Relaxed structures: I41/amd Sn(101) on P-3m1 La2O3(01-11)

4 cells of Sn(101) on 3 of La2O3(01-11), with [11-1] along [10-1-1]; the film is strained by +4.7% and +0.9% in the plane and −2.5% along its normal. The learned potential PET-MAD placed the film on the substrate, for up to three pairs of terminations. DFT then relaxed up to 6 Å on each side of the interface, with the rest of the substrate held and the rest of the film rigid, and the same atoms of each slab alone.

The interface (La42O63Sn40), relaxed in r2SCAN+rVV10:
145
Lattice="5.8861 6.9629 0 -5.8861 6.9629 0 0 0 46.08" pbc="T T F"
O -1.964 5.966 6.625
O 1.96 5.966 6.625
O -0.002 12.929 6.625
La -3.929 4.836 7.21
La -0.005 4.836 7.21
La 3.919 4.836 7.21
O -1.957 2.831 7.635
O 1.967 2.831 7.635
O 0.005 9.794 7.635
La -0.002 1.047 7.769
La -1.964 8.01 7.769
La 1.96 8.01 7.769
O -3.924 6.905 8.415
O 0 6.905 8.415
O 3.924 6.905 8.415
O 0.001 4.345 9.484
O -1.961 11.308 9.484
O 1.963 11.308 9.484
La -1.963 3.181 10.106
La 1.962 3.182 10.106
La -0.001 10.145 10.106
O -0.001 1.306 10.315
O -1.963 8.269 10.315
O 1.961 8.269 10.315
La -3.924 6.434 10.697
La 0 6.434 10.697
La 3.925 6.434 10.697
O -1.96 5.313 11.339
O 1.964 5.313 11.339
O 0.002 12.276 11.339
O -1.962 2.653 12.433
O 1.962 2.653 12.433
O 0 9.616 12.433
La 0 1.525 13.1
La -1.962 8.488 13.1
La 1.962 8.488 13.1
O -3.924 6.634 13.362
O 0 6.634 13.362
O 3.924 6.635 13.362
La -1.962 4.781 13.623
La 1.962 4.781 13.623
La 0 11.744 13.623
O 0 3.653 14.29
O -1.962 10.616 14.29
O 1.962 10.616 14.29
O 0 0.994 15.399
O -1.962 7.957 15.399
O 1.962 7.957 15.399
La -3.924 6.83 16.067
La 0 6.83 16.067
La 3.924 6.83 16.067
O -1.962 4.976 16.328
O 1.962 4.976 16.328
O 0 11.939 16.328
La 0 3.122 16.589
La -1.962 10.085 16.589
La 1.962 10.085 16.589
O -3.924 8.957 17.256
O 0 8.957 17.256
O 3.924 8.957 17.256
O -3.924 6.298 18.365
O 0 6.298 18.365
O 3.924 6.298 18.365
La -1.962 5.171 19.033
La 1.962 5.171 19.033
La 0 12.134 19.033
O 0 3.317 19.294
O -1.962 10.28 19.294
O 1.962 10.28 19.294
La -3.924 8.426 19.555
La 0 8.426 19.555
La 3.924 8.426 19.555
O 0 0.336 20.222
O -1.962 7.299 20.222
O 1.962 7.299 20.222
O -1.961 4.579 21.309
O 1.978 4.585 21.324
O -0.016 11.548 21.324
La 0.002 3.478 22.013
La 1.96 10.441 22.011
La -1.962 10.443 22.058
O -3.921 8.63 22.414
O -0.005 8.628 22.412
O 3.923 8.6 22.379
La -1.961 6.742 22.535
La 1.968 6.733 22.545
La -0.005 13.696 22.545
O -3.917 5.569 23.158
O -0.006 5.569 23.161
O 3.925 5.573 23.261
O -0.018 3.029 24.352
O -1.962 9.968 24.411
O 1.975 9.994 24.351
O -5.763 7.042 24.953
O -1.96 6.982 24.979
O 1.851 7.046 24.951
La -3.962 8.847 25.005
La 0.034 8.846 25.005
La 3.919 8.844 24.976
La -3.911 5.228 25.442
La -0.021 5.226 25.443
La 3.92 5.129 25.54
O -1.965 3.998 26.163
O 1.909 4.011 26.195
O 0.05 10.972 26.197
Sn 3.921 7.479 28.208
Sn 1.261 3.692 28.318
Sn -1.969 3.873 28.317
Sn 0.692 10.65 28.317
Sn -1.969 6.859 28.791
Sn -4.86 7.73 28.803
Sn 0.925 7.724 28.795
Sn -1.966 11.546 29.148
Sn 3.919 8.854 30.888
Sn 0.926 5.488 31.07
Sn -1.967 9.048 31.051
Sn 1.025 12.448 31.072
Sn 0.942 2.409 31.6
Sn 1.009 9.369 31.6
Sn -1.967 5.931 31.731
Sn 3.919 5.888 31.765
Sn -1.967 3.507 33.775
Sn -4.91 6.988 33.775
Sn 0.976 6.988 33.775
Sn -1.967 10.47 33.775
Sn 0.974 3.946 34.451
Sn -1.97 7.428 34.451
Sn 3.917 7.428 34.451
Sn 0.973 10.909 34.451
Sn 0.976 1.727 36.603
Sn -1.967 5.209 36.603
Sn 3.919 5.209 36.603
Sn 0.976 8.69 36.603
Sn 0.974 5.612 37.113
Sn -1.969 9.093 37.113
Sn 3.917 9.093 37.113
Sn 0.974 12.575 37.113
Sn 0.981 3.343 39.22
Sn -1.962 6.825 39.22
Sn 3.924 6.825 39.22
Sn 0.981 10.306 39.22
Sn -1.965 3.894 39.624
Sn -4.908 7.375 39.624
Sn 0.978 7.375 39.624
Sn -1.965 10.857 39.624

The strained slab of I41/amd Sn(101) alone (Sn40), relaxed in r2SCAN+rVV10:
40
Lattice="5.8861 6.9629 0 -5.8861 6.9629 0 0 0 24" pbc="T T F"
Sn 0.973 3.91 6.337
Sn -1.97 7.392 6.337
Sn 3.916 7.392 6.337
Sn 0.973 10.873 6.337
Sn -1.97 4.499 6.823
Sn -4.913 7.981 6.823
Sn 0.973 7.981 6.823
Sn -1.97 11.462 6.823
Sn 0.975 5.649 8.873
Sn -1.968 9.131 8.873
Sn 3.918 9.131 8.873
Sn 0.975 12.612 8.873
Sn 0.975 2.555 9.541
Sn -1.968 6.036 9.541
Sn 3.918 6.036 9.541
Sn 0.975 9.518 9.541
Sn -1.964 3.745 11.649
Sn -4.907 7.227 11.649
Sn 0.979 7.227 11.649
Sn -1.964 10.708 11.649
Sn 0.977 4.185 12.325
Sn -1.966 7.666 12.325
Sn 3.92 7.666 12.325
Sn 0.977 11.148 12.325
Sn 0.979 1.966 14.477
Sn -1.964 5.447 14.477
Sn 3.922 5.447 14.477
Sn 0.979 8.929 14.477
Sn -1.966 2.369 14.988
Sn -4.909 5.85 14.988
Sn 0.977 5.85 14.988
Sn -1.966 9.332 14.988
Sn 0.984 3.582 17.095
Sn -1.959 7.063 17.095
Sn 3.927 7.063 17.095
Sn 0.984 10.545 17.095
Sn -1.962 4.132 17.498
Sn -4.905 7.614 17.498
Sn 0.982 7.614 17.498
Sn -1.962 11.095 17.498
